Relaxed point defects in BaLa2ZnO5 (I4/mcm)

Each is one defect in a periodic cell, named by the atoms that it adds and removes. Nearby atoms may have rearranged, and its site needn't be the most stable one. Unless it was free, the lattice is the bulk crystal's, which may come from another functional.

Ca in place of one La atom (Ba8CaLa15O40Zn8, charge -1), relaxed in r2SCAN:
72
Lattice="-6.9045 -6.9045 0 6.9045 -6.9045 0 0 0 11.5894" pbc="T T T"
Ca 1.239 -9.11 0
La -2.204 -8.108 0
La 4.614 -8.123 -0.001
O -0.017 -6.877 0.003
La 1.217 -2.235 0
O 0.001 -0.006 0.003
O 2.455 -7.906 1.535
O 0.993 -11.381 1.561
O -1.027 -9.364 1.562
O -4.454 -7.906 1.555
O -2.443 -5.898 1.557
O 4.463 -5.889 1.553
O 1.008 -4.453 1.552
O -1.005 -2.446 1.552
Zn 0.003 -10.353 2.885
Ba 3.416 -10.334 2.854
Zn -3.449 -6.9 2.897
Ba 0.02 -6.94 2.858
Zn 3.446 -6.91 2.886
Ba 6.899 -6.899 2.876
Zn -0.007 -3.458 2.897
Ba 3.458 -3.457 2.875
O 1.002 -9.352 4.246
O -0.996 -11.353 4.258
O -2.454 -7.906 4.255
O 4.45 -7.902 4.252
O -4.458 -5.906 4.253
O 2.45 -5.907 4.251
O -1 -4.454 4.258
O 0.996 -2.452 4.251
La 1.205 -11.562 5.793
O 3.447 -10.354 5.792
La -1.205 -9.151 5.793
La -4.662 -8.111 5.792
La 2.245 -8.108 5.794
O 0.003 -6.91 5.797
O 6.901 -6.905 5.798
La -2.246 -5.7 5.794
La 4.658 -5.699 5.793
La 1.2 -4.665 5.793
O 3.45 -3.454 5.793
La -1.213 -2.25 5.793
O -0.998 -11.351 7.329
O 1.005 -9.356 7.342
O -2.456 -7.91 7.334
O 4.449 -7.905 7.336
O -4.453 -5.905 7.332
O 2.454 -5.905 7.336
O -1.002 -4.451 7.33
O 1 -2.456 7.337
Zn 0.003 -10.354 8.703
Ba 3.415 -10.334 8.735
Zn -3.45 -6.901 8.69
Ba 0.02 -6.941 8.734
Zn 3.446 -6.91 8.701
Ba 6.898 -6.899 8.714
Zn -0.007 -3.459 8.691
Ba 3.457 -3.458 8.715
O 0.991 -11.39 10.021
O -1.025 -9.365 10.027
O -4.459 -7.904 10.031
O -2.443 -5.902 10.032
O 4.464 -5.892 10.036
O 1.006 -4.456 10.035
O -1.002 -2.443 10.035
O 2.452 -7.903 10.053
La -1.173 -11.528 11.588
La -4.656 -5.654 11.588
La 2.235 -5.74 11.588
La -1.203 -4.653 11.586
O -3.423 -3.473 11.586
O 3.447 -3.448 11.587

Ca in place of one La atom (Ba8CaLa15O40Zn8, charge +1), loosely relaxed in r2SCAN:
72
Lattice="-6.9045 -6.9045 0 6.9045 -6.9045 0 0 0 11.5894" pbc="T T T"
O 0.001 -13.795 0.006
La -1.117 -11.54 0.006
La -2.248 -8.206 0.05
La -4.635 -5.707 0.005
La -1.245 -4.568 0.03
O -3.395 -3.456 0.02
O 0.485 -7.239 0.407
O 1.711 -7.605 1.243
O 4.328 -6.054 1.449
O 0.995 -11.373 1.519
O -2.364 -5.98 1.541
O 0.967 -4.398 1.488
O -1.022 -2.421 1.531
O -1.227 -9.517 1.623
O -4.468 -7.895 1.558
Zn -0.007 -10.357 2.872
Ba -6.88 -6.92 2.897
Zn -3.444 -6.908 2.901
Ba -3.476 -3.485 2.911
Zn -0.016 -3.436 2.888
Ba 3.403 -3.41 2.917
Ba -0.099 -6.869 3.023
Zn 3.529 -6.744 2.978
O 1.002 -9.346 4.22
O 4.387 -7.947 4.184
O -4.438 -5.864 4.225
O 2.407 -5.903 4.244
O -1.036 -4.434 4.242
O -0.986 -11.408 4.253
O -2.491 -7.903 4.29
O 0.988 -2.442 4.257
La 1.211 -11.557 5.789
O 3.446 -10.35 5.775
La -1.21 -9.161 5.792
La -4.656 -8.106 5.819
La 2.251 -8.117 5.782
O -6.888 -6.902 5.809
La -2.254 -5.702 5.832
La 4.668 -5.69 5.844
La 1.206 -4.644 5.833
O 3.455 -3.457 5.782
La -1.205 -2.234 5.779
O -0.002 -6.901 5.851
O -1.008 -11.332 7.343
O 1.018 -9.379 7.329
O 4.451 -7.89 7.296
O -4.392 -5.895 7.349
O 2.467 -5.873 7.35
O -1.029 -4.394 7.311
O -2.444 -7.95 7.371
O 1.043 -2.485 7.361
Ba 3.449 -10.322 8.638
Zn 0.021 -10.366 8.699
Ba -3.421 -10.328 8.671
Ba 0.049 -6.954 8.667
Ba -6.852 -6.89 8.687
Zn -3.384 -6.891 8.729
Zn 3.478 -6.895 8.681
Zn -0.007 -3.469 8.692
O 1.038 -11.408 10.015
O 2.539 -7.952 10.007
O 4.497 -5.864 10.02
O -0.965 -2.4 10.027
O -0.894 -9.353 10.108
O -4.449 -7.846 10.069
O -2.248 -6.043 10.106
O 0.843 -4.575 10.052
Ca 1.321 -9.34 11.355
La 4.65 -8.093 11.502
La 2.321 -5.603 11.511
O 3.418 -3.419 11.505
La 1.191 -2.214 11.588

One O vacancy (Ba8La16O39Zn8, charge +2), loosely relaxed in r2SCAN:
71
Lattice="-6.9045 -6.9045 0 6.9045 -6.9045 0 0 0 11.5894" pbc="T T T"
O 0.835 -11.5 1.474
O -0.999 -9.328 1.525
O 2.425 -7.905 1.526
O -4.597 -7.738 1.474
O 4.598 -6.072 1.474
O -2.422 -5.906 1.526
O 0.998 -4.48 1.525
O -0.834 -2.306 1.474
Zn -0.014 -10.385 2.877
Zn -3.481 -6.891 2.876
Ba 0 -6.904 2.918
Zn 3.481 -6.918 2.876
Zn 0.012 -3.423 2.876
Ba -3.453 -3.452 2.975
Ba 3.452 -3.453 2.975
Ba 0 -0.001 2.995
O -1.043 -11.338 4.24
O 1.018 -9.393 4.222
O -2.49 -7.924 4.222
O 4.434 -7.946 4.24
O -4.434 -5.862 4.24
O 2.487 -5.885 4.221
O -1.02 -4.416 4.222
O 1.042 -2.471 4.24
La 1.204 -11.546 5.791
La -1.217 -9.156 5.791
La -4.643 -8.106 5.79
La 2.25 -8.121 5.792
O -0.001 -6.904 5.792
La -2.253 -5.686 5.792
La 4.64 -5.701 5.791
La 1.218 -4.654 5.792
O -3.452 -3.451 5.791
O 3.452 -3.452 5.791
La -1.204 -2.264 5.79
O -0.001 0 5.792
O -1.042 -11.338 7.341
O 4.434 -7.947 7.342
O -4.433 -5.861 7.342
O 1.043 -2.472 7.342
O 1.021 -9.395 7.36
O -2.49 -7.925 7.36
O 2.489 -5.885 7.361
O -1.02 -4.416 7.36
Ba -3.451 -3.451 8.609
Ba 3.453 -3.454 8.608
Ba -0.001 0 8.586
Zn -0.013 -10.386 8.706
Zn -3.482 -6.891 8.706
Ba -0.001 -6.906 8.667
Zn 3.481 -6.918 8.706
Zn 0.013 -3.424 8.706
O 0.832 -11.504 10.109
O -0.999 -9.328 10.057
O 2.423 -7.903 10.057
O -4.601 -7.736 10.109
O 4.596 -6.071 10.109
O -2.424 -5.907 10.057
O 0.999 -4.481 10.057
O -0.836 -2.308 10.108
La -1.299 -11.448 11.586
La 1.138 -9.138 11.586
La 4.543 -8.203 11.587
La -2.232 -8.041 11.587
O 0 -6.905 11.588
La 2.231 -5.768 11.585
La -4.544 -5.607 11.586
La -1.137 -4.672 11.584
O -3.451 -3.452 11.586
O 3.451 -3.451 11.585
La 1.298 -2.361 11.586

One O vacancy (Ba8La16O39Zn8, charge +1, atomic moments summing to 0.4 μB), relaxed in r2SCAN:
71
Lattice="-6.9045 -6.9045 0 6.9045 -6.9045 0 0 0 11.5894" pbc="T T T"
O 0.919 -11.427 1.508
O -0.997 -9.337 1.535
O 2.433 -7.903 1.534
O -4.522 -7.825 1.508
O 4.524 -5.986 1.508
O -2.432 -5.907 1.534
O 0.997 -4.471 1.534
O -0.919 -2.38 1.507
Zn -0.005 -10.371 2.887
Zn -3.466 -6.899 2.886
Ba 0 -6.904 2.909
Zn 3.466 -6.909 2.886
Ba -3.452 -3.452 2.933
Ba 3.452 -3.453 2.932
Zn 0.004 -3.439 2.886
Ba 0 0 2.935
O -1.027 -11.343 4.243
O 1.014 -9.377 4.235
O -2.473 -7.919 4.235
O 4.439 -7.93 4.243
O -4.44 -5.878 4.242
O 2.472 -5.891 4.234
O -1.017 -4.432 4.235
O 1.026 -2.466 4.243
La 1.205 -11.558 5.79
La -1.212 -9.153 5.79
La -4.655 -8.107 5.789
La 2.247 -8.115 5.792
O -0.001 -6.905 5.793
La -2.25 -5.693 5.791
La 4.652 -5.7 5.791
La 1.212 -4.658 5.791
O -3.452 -3.452 5.791
O 3.451 -3.452 5.791
La -1.203 -2.252 5.79
O 0 0.001 5.791
O -1.025 -11.344 7.339
O 1.016 -9.379 7.348
O -2.474 -7.92 7.347
O 4.439 -7.931 7.34
O -4.439 -5.877 7.339
O 2.473 -5.89 7.347
O -1.015 -4.431 7.347
O 1.028 -2.467 7.339
Ba 0.001 0.001 8.645
Zn -0.005 -10.37 8.697
Zn -3.466 -6.9 8.696
Ba -0.001 -6.906 8.677
Zn 3.465 -6.909 8.697
Ba -3.453 -3.453 8.652
Ba 3.453 -3.454 8.651
Zn 0.004 -3.439 8.696
O -0.998 -9.337 10.048
O 2.432 -7.902 10.049
O -2.434 -5.907 10.048
O 0.997 -4.472 10.047
O 0.918 -11.43 10.075
O -4.527 -7.822 10.074
O 4.522 -5.984 10.075
O -0.919 -2.379 10.074
La -1.262 -11.486 11.586
La 1.168 -9.145 11.586
La 4.582 -8.165 11.587
La -2.241 -8.073 11.587
O -0.001 -6.904 11.588
La 2.24 -5.736 11.585
La -4.582 -5.643 11.586
La -1.17 -4.663 11.583
O -3.453 -3.451 11.587
O 3.451 -3.452 11.586
La 1.262 -2.323 11.586

One Ba vacancy (Ba7La16O40Zn8, charge -2), loosely relaxed in r2SCAN:
71
Lattice="-6.9045 -6.9045 0 6.9045 -6.9045 0 0 0 11.5894" pbc="T T T"
O 0.005 -6.906 0.009
La -1.189 -11.601 0.058
La 4.693 -8.099 0.058
La -4.687 -5.724 0.055
La 1.197 -2.22 0.054
O 1.071 -11.218 1.478
O -4.308 -7.967 1.476
O 4.309 -5.848 1.478
O -1.058 -2.6 1.479
O -1.013 -9.374 1.554
O 2.469 -7.936 1.558
O -2.458 -5.886 1.559
O 1.024 -4.443 1.553
Zn 0.007 -10.416 2.893
Zn -3.506 -6.91 2.893
Ba -0.002 -6.91 2.887
Zn 3.51 -6.91 2.894
Ba -3.448 -3.455 2.891
Ba 3.458 -3.458 2.885
Zn 0.004 -3.401 2.894
O 1.031 -9.381 4.234
O -2.471 -7.94 4.232
O 2.47 -5.883 4.232
O -1.023 -4.436 4.235
O -1.067 -11.215 4.302
O 4.311 -7.973 4.31
O -4.303 -5.841 4.306
O 1.076 -2.602 4.302
La 1.19 -11.599 5.73
La -4.693 -8.095 5.729
La 4.701 -5.721 5.728
La -1.182 -2.216 5.73
La -1.221 -9.165 5.797
La 2.258 -8.133 5.801
O 0.006 -6.911 5.762
La -2.247 -5.693 5.798
La 1.224 -4.651 5.799
O -3.445 -3.46 5.836
O 3.453 -3.456 5.837
O 0.003 -0.002 5.856
O -1.015 -11.376 7.34
O 0.993 -9.37 7.343
O -2.457 -7.896 7.341
O 4.474 -7.931 7.342
O -4.463 -5.885 7.34
O 2.461 -5.926 7.34
O -0.986 -4.451 7.345
O 1.022 -2.441 7.339
Zn 0.005 -10.395 8.689
Zn -3.482 -6.91 8.687
Ba 0.001 -6.911 8.681
Zn 3.488 -6.91 8.686
Ba -3.449 -3.454 8.696
Ba 3.456 -3.46 8.692
Zn 0.004 -3.424 8.688
Ba 0.004 -0.004 8.682
O 1.024 -11.379 10.036
O -0.983 -9.369 10.032
O -4.471 -7.928 10.029
O 2.466 -7.893 10.037
O -2.456 -5.928 10.036
O 4.471 -5.885 10.03
O 0.989 -4.45 10.034
O -1.013 -2.436 10.035
O -3.449 -3.456 11.545
O 3.454 -3.454 11.544
O 0 -0.001 11.51
La 1.223 -9.161 11.578
La -2.25 -8.136 11.581
La 2.26 -5.685 11.579
La -1.224 -4.656 11.58

One La vacancy (Ba8La15O40Zn8, charge -3), loosely relaxed in r2SCAN:
71
Lattice="-6.9045 -6.9045 0 6.9045 -6.9045 0 0 0 11.5894" pbc="T T T"
La -1.107 -11.46 0.002
La 4.549 -8.149 0.003
La 2.214 -5.806 0
La -4.658 -5.618 0.004
O 3.405 -3.449 0
La 1.218 -2.24 0.001
O -4.459 -7.913 1.567
O 2.559 -7.799 1.567
O -2.454 -5.914 1.563
O 4.549 -5.806 1.584
O 1.013 -4.47 1.576
O -1.013 -2.438 1.575
O 0.971 -11.546 1.67
O -1.188 -9.389 1.67
Ba 3.324 -10.269 2.747
Ba 0.089 -7.034 2.754
Ba 0.004 -0.017 2.845
Zn -0.018 -10.376 2.856
Zn -3.441 -6.895 2.903
Zn 3.523 -6.835 2.906
Zn -0.03 -3.482 2.902
Ba 3.436 -3.452 2.851
O 1.015 -9.343 4.202
O -0.98 -11.336 4.292
O -2.465 -7.901 4.279
O 4.464 -7.878 4.279
O -4.445 -5.917 4.28
O 2.478 -5.895 4.279
O -1.005 -4.457 4.279
O 0.987 -2.466 4.255
La 1.195 -11.569 5.793
O -3.458 -10.341 5.798
O 3.429 -10.333 5.789
La -1.211 -9.161 5.793
La -4.671 -8.119 5.792
La 2.243 -8.113 5.797
O -6.89 -6.908 5.79
O 0.027 -6.932 5.792
La -2.244 -5.703 5.795
La 4.668 -5.689 5.793
La 1.187 -4.668 5.794
La -1.212 -2.263 5.795
O -0.98 -11.338 7.296
O -2.468 -7.902 7.307
O 4.464 -7.878 7.308
O -4.447 -5.915 7.307
O 2.48 -5.894 7.308
O -1.006 -4.455 7.308
O 0.99 -2.468 7.334
O 1.015 -9.348 7.384
Zn -0.018 -10.379 8.732
Zn -3.443 -6.895 8.683
Zn 3.524 -6.834 8.681
Zn -0.03 -3.482 8.686
Ba 3.435 -3.453 8.745
Ba 0.001 -0.019 8.729
Ba 3.323 -10.268 8.831
Ba 0.09 -7.037 8.828
O 0.971 -11.549 9.919
O -1.188 -9.389 9.917
O -4.463 -7.911 10.018
O 2.561 -7.799 10.02
O -2.458 -5.914 10.025
O 4.551 -5.808 10.005
O 1.012 -4.471 10.012
O -1.014 -2.436 10.012
La -2.165 -8.117 11.588
O -0.106 -6.758 11.587
La -1.192 -4.64 11.588
O -3.307 -3.557 11.585
O 0.005 -0.044 11.582

One La vacancy (Ba8La15O40Zn8, charge -2, atomic moments summing to 0.9 μB), loosely relaxed in r2SCAN:
71
Lattice="-6.9045 -6.9045 0 6.9045 -6.9045 0 0 0 11.5894" pbc="T T T"
La -1.08 -11.441 -0.001
La -2.205 -8.14 0.004
La 4.583 -8.118 0
La -4.688 -5.659 0.004
La -1.185 -4.643 -0.001
O 3.41 -3.459 -0.001
La 1.207 -2.25 0
O -2.466 -5.902 1.548
O -4.455 -7.913 1.557
O 2.571 -7.798 1.556
O 4.516 -5.834 1.554
O 1.009 -4.465 1.566
O -1.005 -2.45 1.561
O 0.965 -11.551 1.663
O -1.19 -9.399 1.657
Ba 3.336 -10.288 2.776
Ba 0.072 -7.022 2.781
Zn -0.015 -10.374 2.855
Zn -3.442 -6.893 2.898
Zn 3.52 -6.841 2.908
Zn -0.025 -3.48 2.904
Ba 3.435 -3.443 2.865
Ba 0.014 -0.018 2.865
O 1.018 -9.341 4.198
O -0.983 -11.336 4.289
O -2.46 -7.898 4.268
O 4.469 -7.874 4.268
O -4.445 -5.913 4.27
O 2.472 -5.901 4.265
O -1.005 -4.457 4.274
O 0.988 -2.465 4.26
La 1.201 -11.572 5.792
O -3.459 -10.342 5.795
O 3.432 -10.329 5.787
La -1.211 -9.152 5.792
La -4.66 -8.108 5.794
La 2.246 -8.112 5.798
O -6.888 -6.908 5.792
O 0.029 -6.93 5.789
La -2.247 -5.709 5.796
La 4.666 -5.693 5.795
La 1.188 -4.679 5.796
La -1.218 -2.26 5.797
O -0.979 -11.337 7.298
O -2.462 -7.902 7.319
O 4.468 -7.877 7.32
O -4.444 -5.91 7.316
O 2.479 -5.895 7.319
O -1.003 -4.456 7.311
O 0.991 -2.467 7.33
O 1.015 -9.344 7.387
Zn -0.015 -10.375 8.732
Zn -3.441 -6.892 8.688
Zn 3.521 -6.839 8.682
Zn -0.027 -3.479 8.684
Ba 3.436 -3.448 8.726
Ba 0.01 -0.017 8.713
Ba 3.337 -10.28 8.804
Ba 0.081 -7.024 8.801
O 0.964 -11.551 9.926
O -1.187 -9.398 9.933
O -4.456 -7.91 10.03
O 2.57 -7.799 10.033
O -2.468 -5.902 10.041
O 4.525 -5.824 10.033
O 1.005 -4.467 10.02
O -1.008 -2.45 10.026
O -0.11 -6.744 11.588
La 2.245 -5.771 11.584
O -3.305 -3.543 11.587
O -0.009 -0.048 11.583

One interstitial O atom (Ba8La16O41Zn8, charge -2), loosely relaxed in r2SCAN:
73
Lattice="-6.9045 -6.9045 0 6.9045 -6.9045 0 0 0 11.5894" pbc="T T T"
O -0.021 -6.87 0.025
O 3.421 -3.428 0.026
La -2.182 -8.17 0.151
O -0.634 -9.727 1.127
O 2.455 -7.888 1.513
O -4.701 -7.771 1.517
O 4.439 -5.908 1.515
O -2.593 -5.655 1.507
O 0.983 -4.437 1.537
O -1.017 -2.434 1.525
O 1.167 -11.523 1.642
O -2.091 -8.256 2.386
Zn 0.028 -10.383 2.819
Ba 0.025 -13.778 2.864
Ba 3.42 -10.381 2.862
Zn -3.426 -6.927 2.886
Ba 0.003 -6.877 2.868
Zn 3.451 -6.9 2.875
Zn -0.023 -3.429 2.882
Ba 3.426 -3.449 2.865
O -1.021 -11.323 4.199
O 0.974 -9.338 4.197
O 4.435 -7.89 4.247
O 2.455 -5.905 4.248
O -4.5 -5.847 4.201
O -1.012 -4.429 4.244
O 0.977 -2.449 4.249
O -2.675 -7.697 4.774
La 1.183 -11.539 5.749
O 3.43 -10.324 5.775
La -1.239 -9.117 5.771
La -4.715 -8.076 5.823
La 2.22 -8.092 5.762
O 0.008 -6.894 5.788
O 6.872 -6.875 5.768
La -2.275 -5.653 5.82
La 4.64 -5.672 5.761
La 1.191 -4.645 5.793
O 3.438 -3.462 5.798
La -1.217 -2.231 5.76
O -0.996 -11.369 7.307
O 1.013 -9.361 7.306
O 4.458 -7.905 7.318
O -4.446 -5.909 7.312
O 2.449 -5.907 7.268
O -1.003 -4.429 7.353
O 0.978 -2.449 7.358
O -2.373 -7.988 7.514
Zn 3.428 -6.881 8.631
Zn 0.002 -10.358 8.652
Ba -3.421 -10.307 8.715
Zn -3.449 -6.907 8.71
Ba -0.052 -6.937 8.703
Ba -3.447 -3.45 8.674
Zn 0.004 -3.458 8.699
Ba -0.001 -0.005 8.662
O 1.022 -11.378 9.992
O -0.996 -9.36 9.976
O -4.52 -7.886 10.013
O 2.408 -7.841 9.969
O 4.391 -5.862 9.966
O -2.468 -5.836 10.009
O 1.009 -4.463 10.028
O -1.01 -2.441 10.02
La -1.168 -11.62 11.501
O 3.463 -10.265 11.493
La 1.261 -9.193 11.5
O 6.822 -6.916 11.486
La 4.647 -8.096 11.572
La -4.616 -5.738 11.585
La 2.239 -5.683 11.57
La -1.232 -4.639 11.573
La 1.194 -2.227 11.579

One interstitial O atom (Ba8La16O41Zn8, charge -1, atomic moments summing to 0.9 μB), loosely relaxed in r2SCAN:
73
Lattice="-6.9045 -6.9045 0 6.9045 -6.9045 0 0 0 11.5894" pbc="T T T"
O -3.474 -10.329 0.015
O -0.031 -6.883 0.014
La -2.221 -8.139 0.051
O -0.73 -9.625 1.24
O 2.452 -7.891 1.516
O -4.614 -7.798 1.538
O 4.439 -5.904 1.516
O -2.557 -5.743 1.537
O 0.987 -4.44 1.538
O -1.012 -2.438 1.519
O 1.099 -11.454 1.573
O -1.982 -8.375 2.397
Zn 0.038 -10.394 2.859
Ba -6.877 -6.877 2.876
Zn -3.411 -6.945 2.896
Zn 3.463 -6.915 2.878
Ba 0.068 -6.841 2.875
Ba -3.478 -3.478 2.873
Ba 3.389 -3.52 2.874
Zn -0.026 -3.426 2.884
O -1.02 -11.334 4.212
O 0.98 -9.337 4.212
O 4.446 -7.9 4.242
O 2.458 -5.91 4.247
O -4.528 -5.826 4.181
O -1.011 -4.426 4.246
O 0.975 -2.445 4.248
O -2.671 -7.687 4.608
La -1.245 -9.111 5.745
La 1.184 -11.541 5.758
O 3.432 -10.328 5.791
La -4.708 -8.075 5.807
La 2.228 -8.095 5.77
O -0.001 -6.893 5.777
O 6.877 -6.885 5.789
La -2.279 -5.652 5.808
La 4.647 -5.682 5.771
La 1.189 -4.643 5.798
O 3.441 -3.452 5.78
La -1.221 -2.231 5.77
O -1.011 -11.347 7.306
O 0.991 -9.344 7.306
O 4.451 -7.898 7.325
O -4.455 -5.901 7.32
O 2.442 -5.895 7.294
O -2.408 -7.947 7.429
O -1.004 -4.439 7.352
O 0.988 -2.448 7.353
Zn 3.432 -6.883 8.647
Ba -3.44 -10.318 8.682
Zn -0.009 -10.347 8.654
Ba 3.451 -10.348 8.675
Zn -3.454 -6.902 8.693
Ba -0.038 -6.917 8.678
Ba 6.897 -6.902 8.673
Zn -0.001 -3.451 8.695
O 1.006 -11.362 10
O -1.006 -9.352 9.993
O -4.488 -7.892 10.026
O 2.417 -7.858 9.989
O -2.464 -5.869 10.026
O 4.406 -5.867 9.989
O 1.001 -4.453 10.036
O -1.01 -2.442 10.027
La -1.183 -11.605 11.518
O 3.454 -10.297 11.516
La 1.252 -9.174 11.517
O 6.846 -6.905 11.515
La 4.648 -8.1 11.572
La -4.632 -5.725 11.58
La 2.24 -5.693 11.559
La -1.227 -4.644 11.579
La 1.196 -2.226 11.582

One interstitial Ba atom (Ba9La16O40Zn8, charge +2), loosely relaxed in r2SCAN:
73
Lattice="-6.9045 -6.9045 0 6.9045 -6.9045 0 0 0 11.5894" pbc="T T T"
La -1.144 -11.617 0
O -3.446 -10.177 0.044
La 1.257 -9.179 0.013
La -1.232 -4.651 0.013
La 1.195 -2.201 0.009
O -0.236 -6.908 0.153
O -0.861 -9.539 1.423
O -4.782 -7.584 1.532
O -2.787 -5.506 1.537
O -0.998 -2.454 1.545
O 2.473 -7.875 1.554
O 4.447 -5.893 1.554
O 1.063 -4.472 1.587
O 1.136 -11.485 1.651
Ba -2.474 -7.798 2.395
Zn -4.524 -5.824 2.495
Zn 0.037 -10.39 2.922
Ba 3.591 -10.123 2.927
Zn 3.544 -6.962 2.89
Ba 6.691 -7.043 2.925
Zn 0.018 -3.462 2.895
Ba 0.458 -6.795 3.003
Ba 3.381 -3.84 3.001
O 1.04 -9.348 4.243
O -0.939 -4.506 4.232
O 1.04 -2.495 4.243
O -0.985 -11.391 4.258
O 4.495 -7.928 4.265
O -4.414 -5.95 4.332
O 2.538 -5.948 4.256
O -2.46 -7.891 4.737
La 1.22 -11.568 5.759
La -4.655 -8.134 5.772
La 2.304 -8.144 5.845
O 0.101 -6.908 5.842
La -2.212 -5.69 5.768
La 4.698 -5.743 5.845
O 3.466 -3.535 5.832
O -3.392 -3.446 5.761
O 0.001 -0.051 5.79
La 1.226 -4.661 5.865
La -1.16 -2.283 5.854
La -1.143 -9.207 5.961
O -4.399 -5.931 7.246
O -0.961 -11.425 7.349
O 1.098 -9.406 7.341
O -0.961 -4.458 7.348
O 4.48 -7.942 7.399
O 2.49 -5.925 7.351
O 1.027 -2.503 7.35
O -2.271 -8.093 7.678
Zn 0.102 -10.446 8.626
Zn -3.46 -6.889 8.582
Ba 0.096 -6.862 8.628
Ba -3.395 -3.457 8.646
Ba 3.414 -3.549 8.62
Zn 3.462 -6.917 8.713
Zn 0.022 -3.471 8.718
Ba 0.007 -0.046 8.657
O 1.038 -11.43 9.966
O -0.788 -9.482 10.019
O -4.491 -7.876 9.967
O -2.465 -5.87 9.973
O 2.352 -7.779 10.075
O 4.374 -5.835 10.062
O 1.006 -4.493 10.059
O -0.955 -2.474 10.06
La -2.178 -8.193 10.968
La -4.613 -5.727 11.316
O 3.432 -10.237 11.432
La 4.658 -8.105 11.498
O 6.808 -6.897 11.471
La 2.268 -5.674 11.544

One interstitial La atom (Ba8La17O40Zn8, charge +3), loosely relaxed in r2SCAN:
73
Lattice="-6.9045 -6.9045 0 6.9045 -6.9045 0 0 0 11.5894" pbc="T T T"
La -1.152 -11.61 0.017
O 3.467 -10.284 0.016
O -3.269 -9.886 0.038
La 1.251 -9.204 0.016
La 4.669 -8.12 0.014
O -0.473 -7.092 0.038
O 6.834 -6.918 0.015
La -4.639 -5.718 0.011
La 2.269 -5.725 0.018
La -1.255 -4.674 0.019
La 1.221 -2.195 0.021
O -0.682 -9.677 1.519
La -2.208 -8.151 1.528
O 2.365 -7.803 1.545
O 4.345 -5.814 1.544
O -0.997 -2.455 1.546
O 1.019 -4.472 1.557
O 1.192 -11.544 1.713
O -4.61 -7.796 1.687
O -2.559 -5.744 1.687
Ba 3.478 -10.265 2.908
Zn 3.459 -6.911 2.898
Ba 6.817 -6.93 2.907
Zn -0.02 -3.433 2.897
Zn 0.16 -10.517 3.007
Zn -3.786 -6.567 2.983
Ba 0.228 -6.757 3.084
Ba 3.304 -3.681 3.087
O -2.435 -7.918 3.955
O 4.435 -7.886 4.247
O -1.036 -11.345 4.299
O 0.986 -9.319 4.299
O 2.438 -5.891 4.277
O -0.983 -4.439 4.278
O 0.985 -2.47 4.278
O -4.521 -5.848 4.464
La 1.102 -11.458 5.817
O -3.466 -10.284 5.813
O 3.49 -10.31 5.809
La -1.272 -9.089 5.814
La -4.758 -8.059 5.803
La 2.277 -8.122 5.816
O -0.071 -6.892 5.813
O 6.853 -6.945 5.813
La 4.668 -5.73 5.815
La -2.299 -5.599 5.803
La 1.147 -4.599 5.82
La -1.221 -2.235 5.815
O -4.508 -5.851 7.171
O -1.034 -11.345 7.326
O 0.988 -9.322 7.327
O -0.98 -4.443 7.344
O 0.99 -2.474 7.345
O 4.432 -7.884 7.383
O 2.435 -5.887 7.352
O -2.413 -7.944 7.701
Ba 0.209 -6.769 8.54
Ba 3.316 -3.664 8.538
Zn 0.156 -10.512 8.62
Zn -3.739 -6.617 8.618
Ba 3.483 -10.284 8.712
Zn 3.452 -6.906 8.729
Ba 6.831 -6.935 8.714
Zn -0.018 -3.436 8.731
O 1.176 -11.528 9.93
O -4.607 -7.808 9.936
O -2.549 -5.752 9.938
O -0.691 -9.672 10.098
O 2.356 -7.794 10.084
O 4.339 -5.809 10.085
O 1.015 -4.469 10.08
O -0.999 -2.453 10.074
La -2.206 -8.155 10.17

One interstitial La atom (Ba8La17O40Zn8, charge +2, atomic moments summing to 0.6 μB), loosely relaxed in r2SCAN:
73
Lattice="-6.9045 -6.9045 0 6.9045 -6.9045 0 0 0 11.5894" pbc="T T T"
La -1.13 -11.618 0.019
O 3.477 -10.299 0.018
O -3.315 -9.952 0.027
La 1.262 -9.228 0.018
La 4.679 -8.131 0.016
O -0.405 -7.043 0.028
O 6.847 -6.93 0.018
La -4.589 -5.768 0.014
La 2.267 -5.719 0.018
La -1.261 -4.698 0.018
La 1.247 -2.193 0.02
O -0.669 -9.688 1.492
La -2.225 -8.135 1.466
O 2.37 -7.807 1.547
O 4.352 -5.82 1.546
O 1.018 -4.473 1.565
O -1.002 -2.45 1.561
O 1.21 -11.566 1.725
O -4.655 -7.842 1.78
O -2.512 -5.702 1.782
Ba 3.477 -10.271 2.909
Zn 3.454 -6.907 2.898
Ba 6.821 -6.93 2.911
Zn -0.021 -3.433 2.899
Zn 0.158 -10.517 2.992
Zn -3.766 -6.59 3.008
Ba 0.206 -6.765 3.081
Ba 3.31 -3.658 3.076
O -2.449 -7.907 4.009
O -1.042 -11.339 4.296
O 0.981 -9.317 4.295
O 4.426 -7.878 4.255
O 2.434 -5.885 4.271
O -0.979 -4.433 4.294
O 0.98 -2.474 4.293
O -4.526 -5.837 4.471
La 1.094 -11.452 5.815
O -3.472 -10.296 5.813
O 3.482 -10.299 5.811
La -1.282 -9.076 5.81
La 2.269 -8.113 5.813
La -4.756 -8.05 5.808
O -0.06 -6.886 5.815
O 6.845 -6.935 5.814
La 4.661 -5.725 5.814
La -2.306 -5.604 5.807
La 1.144 -4.599 5.816
La -1.223 -2.229 5.815
O -4.525 -5.83 7.168
O -1.042 -11.339 7.333
O 0.983 -9.316 7.334
O -0.98 -4.434 7.333
O 0.982 -2.475 7.334
O 4.425 -7.878 7.377
O 2.434 -5.885 7.358
O -2.444 -7.915 7.624
Ba 0.199 -6.764 8.549
Zn 0.153 -10.511 8.636
Zn -3.745 -6.612 8.607
Ba 3.31 -3.652 8.551
Ba 3.476 -10.282 8.718
Zn 3.453 -6.906 8.733
Ba 6.829 -6.929 8.715
Zn -0.02 -3.433 8.728
O -2.51 -5.708 9.849
O 1.2 -11.557 9.912
O -4.65 -7.845 9.851
O -0.675 -9.685 10.136
O 2.364 -7.801 10.084
O 4.349 -5.817 10.084
O 1.017 -4.471 10.067
O -1.002 -2.449 10.065
La -2.222 -8.134 10.186
